Relaxed structures from a DFT study of these cases:
- a single W adatom on α-cristobalite SiO2(101) with 4.9 single silanols per nm²
- a 2-atom W cluster on α-cristobalite SiO2(101) with 4.9 single silanols per nm²
- a 3-atom W cluster on α-cristobalite SiO2(101) with 4.9 single silanols per nm²
- a 4-atom W cluster on α-cristobalite SiO2(101) with 4.9 single silanols per nm²
- a 5-atom W cluster on α-cristobalite SiO2(101) with 4.9 single silanols per nm²
- a 6-atom W cluster on α-cristobalite SiO2(101) with 4.9 single silanols per nm²

They can include metastable forms and reference structures, such as a clean host or a free molecule. Learned potentials proposed many of the starting structures, and made any amorphous part.

A slab (H16O64Si32W4), relaxed in r2SCAN+rVV10 with the first 40 atoms held:
116
Lattice="12.8567 0 0 -2.0524 12.6918 0 0 0 26.8" pbc="T T F"
H 7.08 2.814 2
H 3.353 5.987 2
H -0.375 9.16 2
H 8.755 12.333 2
H 1.73 0.184 2.474
H 10.859 3.357 2.474
H 7.132 6.53 2.474
H 3.405 9.703 2.474
O 5.86 1.102 3.332
O 2.133 4.275 3.332
O 11.262 7.448 3.332
O 7.535 10.621 3.332
Si 6.589 2.542 3.355
Si 2.862 5.715 3.355
Si -0.866 8.888 3.355
Si 8.264 12.061 3.355
Si 2.254 0.294 3.843
O 9.267 0.518 3.774
Si 11.383 3.467 3.843
O 5.539 3.691 3.774
Si 7.656 6.64 3.843
O 1.812 6.864 3.774
Si 3.929 9.813 3.843
O 10.941 10.037 3.774
O 0 2.816 3.898
O 9.129 5.989 3.898
O 5.402 9.162 3.898
O 1.675 12.335 3.898
Si 5.232 0.017 4.345
O 2.383 1.84 4.29
Si 1.505 3.19 4.345
O 11.512 5.013 4.29
Si 10.634 6.363 4.345
O 7.785 8.186 4.29
Si 6.907 9.536 4.345
O 4.058 11.359 4.29
O 7.806 2.578 4.414
O 4.078 5.75 4.414
O 0.351 8.923 4.414
O 9.48 12.096 4.414
Si 9.103 1.716 4.846
Si 5.384 4.894 4.841
Si 1.644 8.066 4.85
O 10.406 2.672 4.867
O 6.678 5.857 4.864
O 2.955 9.013 4.866
Si 10.779 11.236 4.85
O -0.776 12.195 4.865
O 5.23 0.654 5.833
O 1.538 3.802 5.844
O 10.649 7.016 5.819
O 6.955 10.176 5.83
O 8.898 1.095 6.322
O 5.241 4.278 6.32
O 1.403 7.496 6.343
O 10.59 10.641 6.335
Si 4.659 0.37 7.316
O 0.131 2.147 7.313
Si 0.919 3.556 7.314
Si 10.08 6.791 7.309
O 5.489 8.576 7.27
Si 6.354 9.948 7.306
O 1.874 11.623 7.308
O 9.377 5.336 7.356
O 3.606 1.528 7.746
O -0.079 4.764 7.684
O 9.029 7.943 7.691
O 5.34 11.148 7.676
Si 9.485 1.283 7.817
Si 5.818 4.524 7.815
Si 1.991 7.647 7.842
Si -1.719 10.816 7.849
O 3.463 6.984 7.888
O 10.935 0.591 7.961
O 7.29 3.885 7.973
O -0.244 10.172 7.99
O 9.682 2.85 8.142
O 5.894 6.112 8.101
Si 4.969 7.413 8.242
O -1.562 12.383 8.228
Si 12.447 1.023 8.339
Si 8.824 4.195 8.346
O 2.156 9.195 8.278
O 5.865 0.441 8.385
O 2.102 3.54 8.427
O 11.307 6.846 8.355
O 7.503 9.896 8.428
Si 1.274 10.554 8.375
O 4.746 3.754 8.746
Si 3.474 2.769 8.765
Si -0.295 5.937 8.786
O 10.105 10.087 8.839
Si 5.133 12.295 8.795
O 8.464 0.588 8.857
O 1.033 6.851 8.868
Si 8.842 9.069 8.859
O -0.274 1.686 9.823
O 5.081 7.927 9.818
O 9.09 4.665 9.918
O 1.316 11.177 9.871
H 4.854 8.841 10.044
H 10.016 4.85 10.176
O -0.737 5.306 10.219
O 4.884 11.531 10.212
O 8.761 8.472 10.338
H 2.165 11.246 10.316
O 3.532 2.337 10.354
H 12.264 1.174 10.57
H 8.142 7.77 10.634
H -0.107 4.777 10.717
H 2.795 1.883 10.773
H 5.02 12.036 11.021
W 7.38 4.742 11.394
W 5.6 6.282 11.384
W 5.157 3.795 11.49
W 5.743 4.992 13.361

A slab (H16O64Si32W4), relaxed in r2SCAN+rVV10 with the first 40 atoms held:
116
Lattice="12.8567 0 0 -2.0524 12.6918 0 0 0 26.8" pbc="T T F"
H 7.08 2.814 2
H 3.353 5.987 2
H -0.375 9.16 2
H 8.755 12.333 2
H 1.73 0.184 2.474
H 10.859 3.357 2.474
H 7.132 6.53 2.474
H 3.405 9.703 2.474
O 5.86 1.102 3.332
O 2.133 4.275 3.332
O 11.262 7.448 3.332
O 7.535 10.621 3.332
Si 6.589 2.542 3.355
Si 2.862 5.715 3.355
Si -0.866 8.888 3.355
Si 8.264 12.061 3.355
Si 2.254 0.294 3.843
O 9.267 0.518 3.774
Si 11.383 3.467 3.843
O 5.539 3.691 3.774
Si 7.656 6.64 3.843
O 1.812 6.864 3.774
Si 3.929 9.813 3.843
O 10.941 10.037 3.774
O 0 2.816 3.898
O 9.129 5.989 3.898
O 5.402 9.162 3.898
O 1.675 12.335 3.898
Si 5.232 0.017 4.345
O 2.383 1.84 4.29
Si 1.505 3.19 4.345
O 11.512 5.013 4.29
Si 10.634 6.363 4.345
O 7.785 8.186 4.29
Si 6.907 9.536 4.345
O 4.058 11.359 4.29
O 7.806 2.578 4.414
O 4.078 5.75 4.414
O 0.351 8.923 4.414
O 9.48 12.096 4.414
Si 9.107 1.718 4.837
Si 10.777 11.236 4.849
O 10.408 2.673 4.862
Si 5.376 4.891 4.856
O 6.678 5.847 4.862
Si 1.651 8.064 4.854
O 2.951 9.025 4.864
O -0.775 12.192 4.866
O 5.252 0.642 5.838
O 1.516 3.864 5.809
O 10.673 7.007 5.821
O 6.905 10.186 5.829
O 8.946 1.071 6.308
O 5.185 4.305 6.349
O 10.568 10.658 6.342
O 1.477 7.487 6.352
Si 4.609 0.438 7.3
O 0.189 2.218 7.324
Si 0.91 3.671 7.285
O 9.147 5.497 7.331
Si 10.029 6.843 7.287
O 5.54 8.545 7.334
Si 6.315 9.959 7.312
O 1.771 11.72 7.329
O 3.615 1.657 7.648
O -0.132 4.843 7.639
O 9.072 8.105 7.586
O 5.304 11.177 7.699
Si 9.52 1.435 7.775
O 9.653 3.017 7.935
Si 5.741 4.509 7.863
Si 1.995 7.69 7.875
Si -1.741 10.857 7.85
O 10.966 0.754 8.015
O 7.204 3.856 8.024
O -0.287 10.178 8.015
O 3.468 7.07 8.076
O 5.863 6.078 8.219
O 2.115 9.261 8.247
O -1.55 12.431 8.183
Si 12.505 1.09 8.332
O 2.122 3.723 8.348
Si 8.737 4.296 8.332
O 5.79 0.442 8.419
O 11.203 6.835 8.396
Si 5.005 7.436 8.401
O 7.502 10.036 8.4
Si 1.231 10.603 8.364
Si 5.121 12.384 8.74
O 8.419 0.752 8.782
Si 3.395 2.824 8.759
Si -0.34 5.972 8.8
Si 8.813 9.171 8.777
O 4.717 3.74 8.86
O 0.953 6.942 8.852
O 10.09 10.161 8.882
O 9.029 4.767 9.85
O 1.39 11.275 9.842
O -0.125 1.658 9.886
O 5.138 8.022 9.905
H 0.803 1.805 10.157
O 2.929 2.167 10.178
O 8.452 8.427 10.173
O -0.52 5.314 10.262
H 6.028 8.114 10.266
O 5.215 11.974 10.323
H 8.943 7.638 10.422
H 9.003 3.994 10.488
H 11.484 4.904 10.46
H 3.526 1.571 10.639
H 1.027 10.795 10.59
H 4.499 11.537 10.79
W 8.844 1.08 11.155
W 11.11 1.619 11.439
W 9.23 2.548 12.936
W 10.075 0.449 13.282

A slab (H16O64Si32W4), relaxed in r2SCAN+rVV10 with the first 40 atoms held:
116
Lattice="12.8567 0 0 -2.0524 12.6918 0 0 0 26.8" pbc="T T F"
H 7.08 2.814 2
H 3.353 5.987 2
H -0.375 9.16 2
H 8.755 12.333 2
H 1.73 0.184 2.474
H 10.859 3.357 2.474
H 7.132 6.53 2.474
H 3.405 9.703 2.474
O 5.86 1.102 3.332
O 2.133 4.275 3.332
O 11.262 7.448 3.332
O 7.535 10.621 3.332
Si 6.589 2.542 3.355
Si 2.862 5.715 3.355
Si -0.866 8.888 3.355
Si 8.264 12.061 3.355
Si 2.254 0.294 3.843
O 9.267 0.518 3.774
Si 11.383 3.467 3.843
O 5.539 3.691 3.774
Si 7.656 6.64 3.843
O 1.812 6.864 3.774
Si 3.929 9.813 3.843
O 10.941 10.037 3.774
O 0 2.816 3.898
O 9.129 5.989 3.898
O 5.402 9.162 3.898
O 1.675 12.335 3.898
Si 5.232 0.017 4.345
O 2.383 1.84 4.29
Si 1.505 3.19 4.345
O 11.512 5.013 4.29
Si 10.634 6.363 4.345
O 7.785 8.186 4.29
Si 6.907 9.536 4.345
O 4.058 11.359 4.29
O 7.806 2.578 4.414
O 4.078 5.75 4.414
O 0.351 8.923 4.414
O 9.48 12.096 4.414
Si 9.104 1.72 4.849
Si 10.781 11.241 4.839
O 10.406 2.674 4.862
Si 5.377 4.889 4.852
O 6.677 5.851 4.864
Si 1.648 8.062 4.853
O 2.952 9.019 4.867
O -0.77 12.19 4.865
O 5.247 0.646 5.832
O 1.574 3.851 5.811
O 10.643 7.007 5.83
O 6.916 10.146 5.845
O 8.899 1.131 6.336
O 5.196 4.292 6.338
O 1.435 7.489 6.349
O 10.597 10.647 6.329
O 0.087 2.224 7.195
Si 4.644 0.44 7.312
Si 0.917 3.607 7.261
O 9.24 5.341 7.28
Si 10.037 6.742 7.299
O 5.444 8.533 7.311
Si 6.255 9.929 7.3
O 1.857 11.684 7.361
O -0.087 4.83 7.579
O 3.604 1.616 7.66
O 9.023 7.955 7.685
O 5.296 11.167 7.663
Si 9.471 1.339 7.839
Si -1.695 10.947 7.814
Si 5.709 4.495 7.862
Si 1.953 7.647 7.874
O 10.938 0.688 7.97
O 3.413 6.984 8.044
O -0.263 10.233 8.014
O 7.182 3.871 8.064
O -1.545 12.51 8.109
O 9.598 2.905 8.203
O 5.828 6.07 8.214
Si 12.454 1.15 8.309
O 2.111 9.213 8.265
O 5.835 0.475 8.401
O 2.069 3.595 8.391
Si 8.719 4.251 8.373
O 11.21 6.775 8.403
Si 4.94 7.407 8.357
O 7.429 9.887 8.424
Si 1.268 10.576 8.366
Si 8.814 9.149 8.729
O 8.454 0.586 8.845
Si 3.391 2.753 8.812
O 4.668 3.75 8.84
Si -0.339 5.894 8.771
O 10.052 10.214 8.778
Si 5.103 12.323 8.792
O 0.923 6.906 8.871
O -0.187 1.881 9.731
O 5.141 8.064 9.835
O 8.853 4.86 9.867
O 1.351 11.155 9.922
H 9.741 4.949 10.235
O -0.675 5.131 10.161
H 2.202 11.521 10.214
O 4.764 11.691 10.247
O 3.266 2.115 10.284
H -0.338 4.232 10.273
O 8.942 8.726 10.315
H 2.486 1.598 10.536
H 12.604 1.314 10.563
H 4.79 7.584 10.588
H 5.48 11.278 10.741
H 8.187 8.387 10.805
W 10.175 10.68 11.059
W -0.428 11.105 11.455
W 9.002 12.47 11.909
W -1.688 12.615 12.657

A slab (H16O64Si32W4), relaxed in r2SCAN+rVV10 with the first 40 atoms held:
116
Lattice="12.8567 0 0 -2.0524 12.6918 0 0 0 26.8" pbc="T T F"
H 7.08 2.814 2
H 3.353 5.987 2
H -0.375 9.16 2
H 8.755 12.333 2
H 1.73 0.184 2.474
H 10.859 3.357 2.474
H 7.132 6.53 2.474
H 3.405 9.703 2.474
O 5.86 1.102 3.332
O 2.133 4.275 3.332
O 11.262 7.448 3.332
O 7.535 10.621 3.332
Si 6.589 2.542 3.355
Si 2.862 5.715 3.355
Si -0.866 8.888 3.355
Si 8.264 12.061 3.355
Si 2.254 0.294 3.843
O 9.267 0.518 3.774
Si 11.383 3.467 3.843
O 5.539 3.691 3.774
Si 7.656 6.64 3.843
O 1.812 6.864 3.774
Si 3.929 9.813 3.843
O 10.941 10.037 3.774
O 0 2.816 3.898
O 9.129 5.989 3.898
O 5.402 9.162 3.898
O 1.675 12.335 3.898
Si 5.232 0.017 4.345
O 2.383 1.84 4.29
Si 1.505 3.19 4.345
O 11.512 5.013 4.29
Si 10.634 6.363 4.345
O 7.785 8.186 4.29
Si 6.907 9.536 4.345
O 4.058 11.359 4.29
O 7.806 2.578 4.414
O 4.078 5.75 4.414
O 0.351 8.923 4.414
O 9.48 12.096 4.414
Si 10.776 11.239 4.844
Si 9.106 1.72 4.852
O 10.408 2.676 4.864
Si 5.377 4.891 4.853
O 6.68 5.847 4.865
Si 1.65 8.067 4.859
O 2.957 9.016 4.864
O -0.774 12.189 4.868
O 5.281 0.649 5.825
O 1.525 3.815 5.831
O 10.667 7.013 5.821
O 6.912 10.174 5.825
O 5.179 4.314 6.349
O 10.528 10.658 6.33
O 8.948 1.155 6.362
O 1.453 7.526 6.37
O 9.243 5.291 7.188
Si 4.677 0.391 7.3
O 0.097 2.121 7.257
Si 0.883 3.542 7.281
Si 10.02 6.706 7.258
O 5.467 8.556 7.309
Si 6.248 9.977 7.28
O 1.851 11.655 7.275
O 3.618 1.582 7.608
O -0.143 4.738 7.634
O 8.963 7.871 7.642
O 5.314 11.217 7.651
Si -1.75 10.827 7.83
Si 9.418 1.371 7.889
Si 5.666 4.513 7.881
Si 1.941 7.695 7.909
O -0.273 10.211 7.919
O 7.148 3.91 8.093
O 3.416 7.071 8.103
O 10.88 0.739 8.206
O 5.794 6.083 8.25
O 9.538 2.93 8.289
O 7.496 9.936 8.343
O -1.66 12.378 8.261
O 5.832 0.462 8.416
Si 12.451 1.081 8.4
O 2.05 3.556 8.397
Si 8.685 4.299 8.351
O 11.174 6.735 8.386
Si 4.958 7.453 8.388
O 2.052 9.239 8.378
Si 1.227 10.634 8.368
Si 8.808 9.066 8.702
Si 3.379 2.697 8.756
O 4.629 3.726 8.839
Si -0.364 5.876 8.765
O 0.906 6.87 8.844
O 10.112 9.993 8.808
O 8.402 0.586 8.888
Si 4.99 12.169 8.994
O 8.867 5.051 9.789
O 1.23 11.392 9.797
O -0.166 1.741 9.868
O 5.253 8.007 9.898
H 0.74 1.697 10.208
O 3.036 1.975 10.174
H 9.756 5.021 10.17
O -0.728 5.186 10.194
H 8.379 7.452 10.248
O 8.419 8.419 10.187
H 4.815 8.879 10.161
H 3.387 1.085 10.303
H -0.33 4.334 10.397
H 1.653 10.981 10.583
W 7.085 12.173 10.734
W 6.773 9.847 11.014
W 4.502 11.141 11.182
O 2.765 10.573 11.816
H 2.521 9.956 12.508
W 6.4 11.419 12.76

A slab (H16O64Si32W4), relaxed in r2SCAN+rVV10 with the first 40 atoms held:
116
Lattice="12.8567 0 0 -2.0524 12.6918 0 0 0 26.8" pbc="T T F"
H 7.08 2.814 2
H 3.353 5.987 2
H -0.375 9.16 2
H 8.755 12.333 2
H 1.73 0.184 2.474
H 10.859 3.357 2.474
H 7.132 6.53 2.474
H 3.405 9.703 2.474
O 5.86 1.102 3.332
O 2.133 4.275 3.332
O 11.262 7.448 3.332
O 7.535 10.621 3.332
Si 6.589 2.542 3.355
Si 2.862 5.715 3.355
Si -0.866 8.888 3.355
Si 8.264 12.061 3.355
Si 2.254 0.294 3.843
O 9.267 0.518 3.774
Si 11.383 3.467 3.843
O 5.539 3.691 3.774
Si 7.656 6.64 3.843
O 1.812 6.864 3.774
Si 3.929 9.813 3.843
O 10.941 10.037 3.774
O 0 2.816 3.898
O 9.129 5.989 3.898
O 5.402 9.162 3.898
O 1.675 12.335 3.898
Si 5.232 0.017 4.345
O 2.383 1.84 4.29
Si 1.505 3.19 4.345
O 11.512 5.013 4.29
Si 10.634 6.363 4.345
O 7.785 8.186 4.29
Si 6.907 9.536 4.345
O 4.058 11.359 4.29
O 7.806 2.578 4.414
O 4.078 5.75 4.414
O 0.351 8.923 4.414
O 9.48 12.096 4.414
Si 5.375 4.892 4.824
Si 1.654 8.071 4.839
Si 9.102 1.72 4.854
O 10.408 2.672 4.865
O 6.677 5.85 4.868
O 2.959 9.02 4.866
Si 10.779 11.236 4.858
O -0.772 12.188 4.866
O 5.208 0.692 5.822
O 1.571 3.832 5.818
O 10.721 6.96 5.853
O 6.895 10.113 5.853
O 5.147 4.227 6.266
O 1.473 7.502 6.337
O 8.892 1.156 6.354
O 10.591 10.65 6.355
O 0.267 2.023 7.192
Si 4.711 0.383 7.334
Si 1.006 3.455 7.276
O 9.381 5.241 7.283
Si 10.153 6.655 7.333
O 2.014 11.582 7.268
Si 6.439 9.885 7.381
O 5.762 8.432 7.576
Si 5.783 4.348 7.728
O -0.062 4.617 7.674
O 9.14 7.838 7.74
Si 9.509 1.299 7.847
O 7.27 3.725 7.82
Si 2.093 7.652 7.818
O 5.375 11.017 7.795
O 10.979 0.652 7.884
O 3.644 1.417 7.932
O 3.57 7.017 7.897
O -0.16 10.203 7.915
Si -1.66 10.797 7.855
O 5.936 5.907 8.138
O 5.988 0.431 8.322
Si 12.487 1.028 8.312
O 9.643 2.842 8.316
Si 8.74 4.18 8.319
O 2.2 9.181 8.311
O 7.729 10.004 8.34
Si 1.354 10.559 8.326
O -1.578 12.338 8.311
O 2.187 3.497 8.367
Si 5.077 7.235 8.403
O 11.333 6.604 8.462
O 4.838 3.514 8.726
Si -0.153 5.805 8.753
O 1.108 6.806 8.781
Si 8.937 9.041 8.807
Si 5.189 12.25 8.823
O 8.55 0.5 8.873
O 10.282 9.934 8.873
Si 3.359 2.561 9.11
O 12.51 1.745 9.765
O 8.742 4.927 9.765
O 1.373 11.228 9.819
O 5.1 7.602 10.037
H 2.586 0.387 10.071
O 2.308 1.319 10.149
H 0.541 1.649 10.172
O 8.48 8.422 10.241
O 0.021 5.168 10.275
H 5.929 8.013 10.337
H 2.218 11.21 10.284
O 4.876 11.613 10.288
H -0.444 4.343 10.475
H 8.211 4.579 10.496
H 8.853 7.57 10.488
W 2.374 4.827 10.775
W 5.122 3.908 10.861
H 5.019 12.178 11.052
W 4.292 5.952 11.438
W 3.175 2.806 11.52

A slab (H16O64Si32W4), relaxed in r2SCAN+rVV10 with the first 40 atoms held:
116
Lattice="12.8567 0 0 -2.0524 12.6918 0 0 0 26.8" pbc="T T F"
H 7.08 2.814 2
H 3.353 5.987 2
H -0.375 9.16 2
H 8.755 12.333 2
H 1.73 0.184 2.474
H 10.859 3.357 2.474
H 7.132 6.53 2.474
H 3.405 9.703 2.474
O 5.86 1.102 3.332
O 2.133 4.275 3.332
O 11.262 7.448 3.332
O 7.535 10.621 3.332
Si 6.589 2.542 3.355
Si 2.862 5.715 3.355
Si -0.866 8.888 3.355
Si 8.264 12.061 3.355
Si 2.254 0.294 3.843
O 9.267 0.518 3.774
Si 11.383 3.467 3.843
O 5.539 3.691 3.774
Si 7.656 6.64 3.843
O 1.812 6.864 3.774
Si 3.929 9.813 3.843
O 10.941 10.037 3.774
O 0 2.816 3.898
O 9.129 5.989 3.898
O 5.402 9.162 3.898
O 1.675 12.335 3.898
Si 5.232 0.017 4.345
O 2.383 1.84 4.29
Si 1.505 3.19 4.345
O 11.512 5.013 4.29
Si 10.634 6.363 4.345
O 7.785 8.186 4.29
Si 6.907 9.536 4.345
O 4.058 11.359 4.29
O 7.806 2.578 4.414
O 4.078 5.75 4.414
O 0.351 8.923 4.414
O 9.48 12.096 4.414
Si 1.649 8.063 4.849
Si 10.783 11.24 4.842
Si 9.102 1.718 4.856
O 10.406 2.672 4.863
Si 5.378 4.89 4.852
O 6.677 5.853 4.864
O 2.953 9.019 4.867
O -0.772 12.193 4.866
O 5.246 0.701 5.805
O 1.552 3.821 5.826
O 10.627 7.006 5.832
O 6.92 10.162 5.835
O 8.898 1.128 6.346
O 5.199 4.304 6.343
O 1.439 7.485 6.343
O 10.626 10.624 6.329
O 1.896 11.676 7.246
Si 4.639 0.457 7.273
O 0.063 2.217 7.27
Si 0.907 3.593 7.287
O 9.287 5.299 7.294
Si 10.04 6.725 7.308
O 5.522 8.504 7.321
Si 6.287 9.926 7.295
O -0.077 4.834 7.603
O 3.574 1.592 7.67
O 8.99 7.903 7.72
O 5.278 11.123 7.665
Si -1.666 10.902 7.819
Si 9.458 1.303 7.86
Si 5.717 4.482 7.868
Si 1.981 7.65 7.857
O 10.923 0.648 7.993
O 3.443 6.985 8.014
O -0.199 10.266 8.046
O 7.193 3.863 8.055
O -1.566 12.464 8.134
O 2.169 9.22 8.223
O 5.843 0.5 8.344
O 9.584 2.863 8.25
O 5.838 6.05 8.258
Si 1.351 10.597 8.307
Si 12.439 1.105 8.351
O 2.069 3.587 8.408
Si 8.729 4.227 8.388
O 11.229 6.797 8.396
Si 4.965 7.398 8.36
O 7.492 9.945 8.385
Si 8.836 9.142 8.727
Si 3.39 2.739 8.823
O 4.677 3.72 8.829
Si -0.321 5.92 8.778
O 10.152 10.095 8.79
Si 5.064 12.301 8.765
O 8.44 0.522 8.853
O 0.952 6.923 8.863
O -0.205 1.732 9.821
O 5.132 8.082 9.833
O 1.564 11.25 9.822
O 8.848 4.857 9.875
H 2.487 11.381 10.119
O -0.667 5.186 10.181
O 4.598 11.661 10.19
O 3.28 2.123 10.303
H 9.73 4.938 10.257
O 8.847 8.755 10.329
H -0.272 4.325 10.356
H -0.065 1.048 10.544
H 2.496 1.63 10.591
H 4.761 7.614 10.585
H 5.179 11.048 10.648
H 8.116 8.318 10.775
W 10.44 10.193 11.289
W -0.101 11.289 11.41
W 10.887 12.04 12.644
W -0.901 9.875 13.12

A slab (H16O64Si32W4, net moment 2 μB), relaxed in r2SCAN+rVV10 with the first 40 atoms held:
116
Lattice="12.8567 0 0 -2.0524 12.6918 0 0 0 26.8" pbc="T T F"
H 7.08 2.814 2
H 3.353 5.987 2
H -0.375 9.16 2
H 8.755 12.333 2
H 1.73 0.184 2.474
H 10.859 3.357 2.474
H 7.132 6.53 2.474
H 3.405 9.703 2.474
O 5.86 1.102 3.332
O 2.133 4.275 3.332
O 11.262 7.448 3.332
O 7.535 10.621 3.332
Si 6.589 2.542 3.355
Si 2.862 5.715 3.355
Si -0.866 8.888 3.355
Si 8.264 12.061 3.355
Si 2.254 0.294 3.843
O 9.267 0.518 3.774
Si 11.383 3.467 3.843
O 5.539 3.691 3.774
Si 7.656 6.64 3.843
O 1.812 6.864 3.774
Si 3.929 9.813 3.843
O 10.941 10.037 3.774
O 0 2.816 3.898
O 9.129 5.989 3.898
O 5.402 9.162 3.898
O 1.675 12.335 3.898
Si 5.232 0.017 4.345
O 2.383 1.84 4.29
Si 1.505 3.19 4.345
O 11.512 5.013 4.29
Si 10.634 6.363 4.345
O 7.785 8.186 4.29
Si 6.907 9.536 4.345
O 4.058 11.359 4.29
O 7.806 2.578 4.414
O 4.078 5.75 4.414
O 0.351 8.923 4.414
O 9.48 12.096 4.414
Si 10.776 11.239 4.844
Si 9.106 1.721 4.851
O 10.408 2.677 4.863
Si 5.376 4.89 4.853
O 6.679 5.847 4.864
Si 1.65 8.068 4.859
O 2.957 9.015 4.863
O -0.775 12.189 4.867
O 5.284 0.65 5.823
O 1.522 3.815 5.831
O 10.668 7.014 5.82
O 6.921 10.158 5.833
O 5.178 4.307 6.346
O 10.524 10.662 6.33
O 8.948 1.155 6.36
O 1.449 7.539 6.375
O 9.217 5.31 7.185
Si 4.674 0.393 7.295
O 0.077 2.134 7.258
Si 0.875 3.549 7.279
Si 10.008 6.717 7.253
O 5.447 8.576 7.332
Si 6.246 9.987 7.286
O 1.848 11.656 7.266
O 3.611 1.584 7.592
O -0.144 4.753 7.628
O 8.959 7.892 7.627
O 5.333 11.25 7.63
Si 11.096 10.84 7.831
Si 9.408 1.388 7.886
Si 5.654 4.514 7.88
Si 1.925 7.711 7.916
O -0.283 10.228 7.925
O 7.137 3.917 8.106
O 3.398 7.086 8.118
O 10.864 0.754 8.222
O 5.777 6.088 8.233
O 9.537 2.951 8.271
Si 8.675 4.313 8.349
O -1.675 12.393 8.257
O 5.821 0.464 8.419
Si 12.437 1.094 8.403
O 2.04 3.553 8.397
O 11.157 6.737 8.386
Si 4.943 7.456 8.395
O 2.035 9.253 8.394
O 7.477 9.937 8.373
Si 1.216 10.654 8.372
Si 3.37 2.691 8.747
Si 8.804 9.07 8.703
O 4.616 3.726 8.836
Si -0.376 5.884 8.762
O 0.886 6.886 8.848
O 10.098 10.01 8.808
O 8.379 0.631 8.892
Si 4.988 12.173 8.988
O 8.869 5.057 9.79
O 1.211 11.43 9.79
O -0.172 1.753 9.87
O 5.249 7.977 9.915
H 3.317 1.024 10.23
H 0.735 1.711 10.206
O 3.035 1.946 10.156
H 9.762 5.028 10.16
O -0.742 5.188 10.187
O 8.419 8.432 10.186
H 4.761 8.794 10.224
H 8.399 7.467 10.274
H -0.342 4.335 10.388
H 1.668 11.048 10.577
W 7.078 12.279 10.749
W 6.734 9.909 10.964
W 4.518 11.124 11.164
O 2.744 10.635 11.805
H 2.514 9.858 12.32
W 6.444 11.41 12.753

A slab (H16O64Si32W4), relaxed in PBEsol with the first 40 atoms held:
116
Lattice="12.8567 0 0 -2.0524 12.6918 0 0 0 26.8" pbc="T T F"
H 7.08 2.814 2
H 3.353 5.987 2
H -0.375 9.16 2
H 8.755 12.333 2
H 1.73 0.184 2.474
H 10.859 3.357 2.474
H 7.132 6.53 2.474
H 3.405 9.703 2.474
O 5.86 1.102 3.332
O 2.133 4.275 3.332
O 11.262 7.448 3.332
O 7.535 10.621 3.332
Si 6.589 2.542 3.355
Si 2.862 5.715 3.355
Si -0.866 8.888 3.355
Si 8.264 12.061 3.355
Si 2.254 0.294 3.843
O 9.267 0.518 3.774
Si 11.383 3.467 3.843
O 5.539 3.691 3.774
Si 7.656 6.64 3.843
O 1.812 6.864 3.774
Si 3.929 9.813 3.843
O 10.941 10.037 3.774
O 0 2.816 3.898
O 9.129 5.989 3.898
O 5.402 9.162 3.898
O 1.675 12.335 3.898
Si 5.232 0.017 4.345
O 2.383 1.84 4.29
Si 1.505 3.19 4.345
O 11.512 5.013 4.29
Si 10.634 6.363 4.345
O 7.785 8.186 4.29
Si 6.907 9.536 4.345
O 4.058 11.359 4.29
O 7.806 2.578 4.414
O 4.078 5.75 4.414
O 0.351 8.923 4.414
O 9.48 12.096 4.414
Si 5.377 4.892 4.833
Si 9.106 1.72 4.871
O 10.414 2.674 4.88
O 6.684 5.851 4.885
Si 1.657 8.07 4.852
O 2.967 9.021 4.882
Si 10.782 11.234 4.872
O -0.767 12.189 4.881
O 5.193 0.694 5.832
O 1.569 3.836 5.823
O 10.737 6.949 5.866
O 6.884 10.085 5.874
O 5.131 4.226 6.278
O 8.905 1.18 6.391
O 1.481 7.516 6.366
O 10.594 10.652 6.38
O 0.231 2.022 7.19
Si 4.696 0.372 7.35
Si 0.998 3.445 7.283
O 9.385 5.234 7.306
O 2.011 11.561 7.275
Si 10.168 6.648 7.355
Si 6.44 9.875 7.416
Si 5.776 4.333 7.744
O -0.06 4.622 7.689
O 9.156 7.846 7.745
O 5.763 8.424 7.666
O 7.27 3.712 7.822
O 5.374 11.019 7.818
Si 9.496 1.328 7.906
Si 2.086 7.671 7.862
Si -1.67 10.807 7.894
O 10.965 0.67 7.983
O 3.608 1.374 7.985
O 3.562 7.018 7.967
O -0.167 10.204 7.979
O 5.93 5.89 8.18
O 5.981 0.44 8.337
Si 12.49 1.052 8.366
O 9.631 2.867 8.412
O 2.186 3.474 8.373
Si 8.716 4.207 8.367
O 2.203 9.195 8.382
O 7.739 10.016 8.369
Si 1.351 10.577 8.379
O -1.58 12.351 8.353
O 11.329 6.59 8.514
Si 5.072 7.216 8.482
O 4.85 3.458 8.734
Si -0.143 5.793 8.793
O 1.096 6.829 8.831
Si 8.939 9.032 8.836
O 8.531 0.516 8.929
O 10.278 9.942 8.928
Si 5.175 12.251 8.852
Si 3.365 2.56 9.141
O -0.253 1.785 9.812
O 8.665 4.989 9.802
O 1.396 11.28 9.866
O 5.131 7.535 10.137
H 2.625 0.375 10.2
H 0.669 1.622 10.181
O 2.314 1.312 10.276
O 0.067 5.131 10.314
O 8.47 8.372 10.259
H 2.271 11.271 10.297
O 4.832 11.613 10.32
H 7.953 4.777 10.448
H 8.81 7.474 10.428
H 6.002 7.896 10.422
H -0.311 4.236 10.462
W 2.4 4.832 10.745
W 5.188 3.822 10.895
H 5.002 12.18 11.09
W 3.201 2.84 11.547
W 4.342 5.854 11.471
